Relaxed surfaces of Mn4Al2B4O12Te (I-42m)

Miller indices refer to the conventional cell with roughly a = 8.0 Å, c = 8.4 Å. A slab's termination, or an adsorbate's site, needn't be the most stable one. Unless it was free, the lattice is the bulk crystal's, which may come from another functional.

A (101) slab (4 Al, 8 B, 8 Mn, 24 O and 2 Te atoms, net moment 1.2 μB), relaxed in r2SCAN+U with the first 20 atoms held:
46
Lattice="7.1197 0 0 -2.5447 6.6494 0 0 0 24.6647" pbc="T T F"
O 0.317 0.461 10.098
O 5.846 2.219 10.083
O -0.017 6.253 10.083
B 6.011 0.763 10.313
B -1.436 5.886 10.313
O 5.517 0.424 11.659
Te 2.288 3.325 11.659
Mn 5.018 3.301 11.659
O -1.576 5.304 11.659
Mn 1.29 5.867 11.659
B 6.011 0.763 13.005
B -1.436 5.886 13.005
O 0.317 0.461 13.22
O 5.846 2.219 13.235
O -0.017 6.253 13.235
Mn 1.421 2.065 13.922
O 5.246 4.845 13.967
O 2.65 6.631 13.967
Al 3.56 0 14.592
Al -1.272 3.325 14.592
O 4.774 2.871 7.466
O 2.671 3.881 7.498
O 0.976 5.485 7.466
B 3.461 2.724 7.671
B 1.307 4.206 7.671
Mn 3.935 5.719 7.949
O 2.881 1.575 8.135
O 0.442 3.254 8.135
Al 3.543 0.034 8.716
Al -1.235 3.321 8.716
O 5.203 0.019 9.3
O -1.842 4.866 9.3
Mn 1.399 2.034 9.593
O 2.94 1.531 15.151
O 0.379 3.293 15.151
Mn 3.594 5.223 15.499
O 4.713 3.089 15.893
O 1.201 5.505 15.893
B 3.387 2.406 16.278
B 1.037 4.023 16.278
O 2.463 3.58 16.376
O 3.728 1.599 17.432
O 0.161 4.053 17.432
Mn 5.879 2.537 17.517
Mn 0.268 6.397 17.517
Te 0.06 0.087 17.674

A (112) slab (8 Al, 16 B, 16 Mn, 48 O and 4 Te atoms), relaxed in r2SCAN+U with the first 37 atoms held:
92
Lattice="7.1197 0 0 0 11.7309 0 0 0 27.5788" pbc="T T F"
B 3.98 4.519 11.506
Mn 1.255 5.865 11.487
B 3.98 7.212 11.506
O 2.561 4.289 11.873
O 2.561 7.441 11.873
Mn 2.359 0 12.246
Te 5.089 0 12.269
Al 1.529 2.933 12.269
O 7.015 3.558 12.251
O 7.015 8.173 12.251
Al 1.529 8.798 12.269
O 4.772 4.305 12.73
O 6.692 5.865 12.694
O 4.772 7.426 12.73
B 6.198 4.519 13.033
B 6.198 7.212 13.033
O 2.131 2.307 13.789
O 2.131 9.423 13.789
O 1.833 0 14.249
Mn 3.668 3.603 14.335
Mn 3.668 8.128 14.335
O 6.363 4.289 14.489
O 6.363 7.441 14.489
Mn 6.087 0 14.811
B 1.693 1.346 14.831
B 1.693 10.385 14.831
O 0.274 1.576 15.198
O 0.274 10.155 15.198
O 4.727 2.307 15.576
Al 6.362 2.933 15.594
Mn 0.071 5.865 15.571
Te 2.802 5.865 15.594
Al 6.362 8.798 15.594
O 4.727 9.423 15.576
O 4.405 0 16.018
O 2.485 1.561 16.055
O 2.485 10.17 16.055
O 7.022 2.387 7.179
O 6.424 0.069 7.719
Mn 1.319 3.592 7.665
O 3.582 7.552 7.898
O 3.257 4.377 7.954
Mn 1.613 7.634 7.981
B 6.454 1.535 8.086
Mn 3.599 0.308 8.422
O 4.956 1.813 8.443
B 6.125 10.779 8.514
O 4.787 10.297 8.566
Mn 4.321 5.888 8.737
O 2.33 2.116 8.942
Al 3.822 3.066 8.918
Te 0.007 5.796 8.918
Al 3.812 8.875 8.997
O 2.112 9.374 8.984
O 6.987 10.122 9.381
O 1.819 11.665 9.375
O 0.004 1.609 9.467
B 1.388 1.325 9.743
B 1.329 10.352 9.719
O 4.421 3.567 10.487
O 4.408 8.247 10.511
O 4.109 5.883 10.904
Mn 5.943 2.283 10.967
Mn 5.947 9.456 11.108
O 1.592 1.559 11.19
O 1.445 10.159 11.18
B 3.912 1.297 16.347
B 3.907 10.369 16.377
O 6.925 3.562 17.121
O 7.044 8.23 17.109
O 6.447 5.916 17.482
Mn 1.164 1.964 17.669
O 4.111 1.512 17.84
Mn 1.405 9.7 17.786
O 4.041 10.147 17.771
Mn 4.13 6.101 17.996
B 6.51 4.565 18.132
B 6.57 7.331 18.166
Al 4.001 3.074 18.46
O 5.12 4.314 18.599
O 5.23 7.635 18.631
O 2.383 3.526 18.793
O 2.574 8.161 18.928
B 1.626 4.638 19.127
Al 4.187 8.983 19.105
Mn 4.856 11.578 19.144
O 0.302 4.534 19.238
B 1.719 7.137 19.184
O 0.396 7.287 19.242
Te 0.5 0.03 19.326
O 2.329 5.843 19.267
O 4.491 10.108 20.321
